Relaxed point defects in PtSnTe (P213)

Each is one defect in a periodic cell, named by the atoms that it adds and removes. Nearby atoms may have rearranged, and its site needn't be the most stable one. Unless it was free, the lattice is the bulk crystal's, which may come from another functional.

One interstitial H atom (HPt16Sn16Te16), relaxed in r2SCAN with the lattice free:
49
Lattice="6.5582 6.5693 6.5582 -6.5471 6.5471 -6.5471 -6.5582 6.5582 6.5693" pbc="T T T"
Sn -5.661 5.703 -4.053
Pt -3.243 6.531 -3.205
Te -7.33 7.385 -2.409
Sn -9.048 10.656 -2.322
Sn -4.059 7.386 -0.79
Te -5.678 10.657 -0.789
Pt -3.2 3.245 0.021
Pt -3.203 9.801 0.026
Pt -6.474 6.57 0.066
Pt -9.762 9.782 0.074
Pt -13.013 13.08 0.076
Pt -6.469 13.121 0.082
Sn -0.782 2.371 0.768
Te -2.397 5.724 0.872
Sn -7.322 8.988 0.893
Sn -0.781 8.995 0.887
Te -8.935 12.267 0.908
Te -2.382 12.258 0.892
H -0.941 4.268 2.328
Sn -5.668 5.709 2.488
Sn 0.956 5.828 2.487
Te -4.051 8.993 2.5
Sn -5.663 12.274 2.508
Te -4.041 15.544 2.499
Te -10.616 15.564 2.509
Pt -0.02 3.348 3.249
Pt -6.517 9.849 3.317
Pt 0.036 9.849 3.31
Pt -6.511 16.403 3.317
Pt -3.248 6.527 3.351
Pt 3.352 6.542 3.361
Pt -3.236 13.084 3.359
Te -7.317 7.371 4.156
Te -0.781 7.379 4.169
Sn -8.94 10.667 4.17
Sn -2.389 10.658 4.164
Te -7.327 13.937 4.173
Sn -8.934 17.208 4.178
Sn -4.043 7.377 5.785
Sn 2.508 7.38 5.784
Te -5.658 10.667 5.787
Te 0.893 10.665 5.776
Sn -4.042 13.928 5.789
Te -5.672 17.203 5.795
Pt -3.198 9.807 6.591
Pt -6.476 13.134 6.639
Sn -0.772 9.001 7.438
Te -2.373 12.274 7.446
Te -4.044 15.568 9.079
